Relaxed surfaces of MnPd2 (Pnma)

Miller indices refer to the conventional cell with roughly a = 5.5 Å, b = 4.0 Å, c = 8.2 Å. A slab's termination, or an adsorbate's site, needn't be the most stable one. Unless it was free, the lattice is the bulk crystal's, which may come from another functional.

A (210) slab with CO added as an adsorbate (1 C, 16 Mn, 1 O and 32 Pd atoms), relaxed in r2SCAN with the first 24 atoms held:
50
Lattice="8.1435 0 0 0 9.6957 0 0 0 21.3174" pbc="T T F"
Pd 6.219 0.302 5.916
Pd 5.996 5.15 5.916
Pd 4.703 2.657 6.006
Mn 7.395 2.704 5.966
Pd 7.512 7.505 6.006
Mn 4.82 7.552 5.966
Pd 3.459 0.151 6.119
Pd 1.92 2.534 6.146
Pd 0.612 4.999 6.119
Pd 2.152 7.382 6.146
Mn 0.769 0.096 6.18
Mn 3.303 4.944 6.18
Pd 6.198 3.61 8.146
Pd 6.017 8.458 8.146
Mn 4.839 1.158 8.165
Pd 7.525 1.155 8.216
Pd 4.69 6.003 8.216
Mn 7.377 6.006 8.165
Mn 0.769 3.462 8.349
Mn 3.303 8.31 8.349
Pd 2.136 1.009 8.41
Pd 3.448 3.458 8.397
Pd 1.936 5.857 8.41
Pd 0.624 8.306 8.397
Pd 6.024 2.073 10.405
Pd 7.536 4.47 10.418
Pd 6.213 6.922 10.401
Pd 4.701 9.317 10.421
Mn 4.854 4.471 10.455
Mn 7.381 9.321 10.465
Pd 0.646 1.939 10.642
Mn 3.324 1.91 10.626
Mn 0.773 6.771 10.648
Pd 3.454 6.768 10.604
Pd 2.143 4.288 10.7
Pd 1.949 9.168 10.664
Mn 7.341 3 12.638
Mn 4.842 7.845 12.64
Pd 6.23 0.552 12.668
Pd 4.687 2.94 12.672
Pd 5.989 5.408 12.666
Pd 7.526 7.781 12.695
Mn 0.737 0.363 12.842
Pd 3.441 0.425 12.8
Pd 0.623 5.293 12.802
Mn 3.332 5.259 12.846
Pd 2.142 7.634 12.905
Pd 1.922 2.817 13.034
C 2.209 2.504 14.873
O 2.378 2.353 15.993

A (210) slab with CO added as an adsorbate (1 C, 16 Mn, 1 O and 32 Pd atoms, net moment 0.2 μB), relaxed in r2SCAN with the first 24 atoms held:
50
Lattice="8.1435 0 0 0 9.6957 0 0 0 21.3174" pbc="T T F"
Pd 6.219 0.302 5.916
Pd 5.996 5.15 5.916
Pd 4.703 2.657 6.006
Mn 7.395 2.704 5.966
Pd 7.512 7.505 6.006
Mn 4.82 7.552 5.966
Pd 3.459 0.151 6.119
Pd 1.92 2.534 6.146
Pd 0.612 4.999 6.119
Pd 2.152 7.382 6.146
Mn 0.769 0.096 6.18
Mn 3.303 4.944 6.18
Pd 6.198 3.61 8.146
Pd 6.017 8.458 8.146
Mn 4.839 1.158 8.165
Pd 7.525 1.155 8.216
Pd 4.69 6.003 8.216
Mn 7.377 6.006 8.165
Mn 0.769 3.462 8.349
Mn 3.303 8.31 8.349
Pd 2.136 1.009 8.41
Pd 3.448 3.458 8.397
Pd 1.936 5.857 8.41
Pd 0.624 8.306 8.397
Pd 6.017 2.075 10.405
Pd 7.539 4.484 10.444
Pd 6.208 6.922 10.406
Pd 4.691 9.316 10.418
Mn 4.85 4.475 10.454
Mn 7.372 9.321 10.462
Pd 0.636 1.935 10.633
Mn 3.312 1.917 10.63
Pd 3.449 6.778 10.604
Pd 2.14 4.314 10.675
Mn 0.774 6.77 10.654
Pd 1.935 9.172 10.672
Mn 7.315 2.959 12.627
Mn 4.83 7.841 12.643
Pd 6.194 0.526 12.668
Pd 4.66 2.933 12.675
Pd 5.985 5.395 12.668
Pd 7.527 7.752 12.689
Pd 3.389 0.456 12.799
Mn 3.345 5.26 12.832
Mn 0.714 0.36 12.861
Pd 2.131 7.64 12.905
Pd 1.895 2.819 13.042
Pd 0.618 5.252 12.968
C 1.403 4.155 14.477
O 1.385 4.182 15.639

A (210) slab (16 Mn and 32 Pd atoms), relaxed in r2SCAN with the first 24 atoms held:
48
Lattice="8.1435 0 0 0 9.6957 0 0 0 21.3174" pbc="T T F"
Pd 6.219 0.302 5.916
Pd 5.996 5.15 5.916
Pd 4.703 2.657 6.006
Mn 7.395 2.704 5.966
Pd 7.512 7.505 6.006
Mn 4.82 7.552 5.966
Pd 3.459 0.151 6.119
Pd 1.92 2.534 6.146
Pd 0.612 4.999 6.119
Pd 2.152 7.382 6.146
Mn 0.769 0.096 6.18
Mn 3.303 4.944 6.18
Pd 6.198 3.61 8.146
Pd 6.017 8.458 8.146
Mn 4.839 1.158 8.165
Pd 7.525 1.155 8.216
Pd 4.69 6.003 8.216
Mn 7.377 6.006 8.165
Mn 0.769 3.462 8.349
Mn 3.303 8.31 8.349
Pd 2.136 1.009 8.41
Pd 3.448 3.458 8.397
Pd 1.936 5.857 8.41
Pd 0.624 8.306 8.397
Pd 6.007 2.074 10.406
Pd 7.52 4.472 10.419
Pd 6.209 6.922 10.406
Pd 4.696 9.32 10.419
Mn 4.841 4.47 10.465
Mn 7.375 9.318 10.466
Pd 0.618 1.927 10.604
Pd 3.455 6.775 10.604
Mn 3.304 1.922 10.651
Pd 2.128 4.318 10.673
Mn 0.769 6.771 10.653
Pd 1.944 9.167 10.672
Mn 7.373 2.989 12.638
Mn 4.842 7.837 12.637
Pd 6.222 0.551 12.67
Pd 4.683 2.932 12.697
Pd 5.991 5.398 12.67
Pd 7.531 7.781 12.698
Pd 3.438 0.426 12.813
Pd 0.632 5.274 12.814
Mn 0.747 0.379 12.852
Pd 1.923 2.781 12.905
Mn 3.324 5.227 12.852
Pd 2.147 7.629 12.906
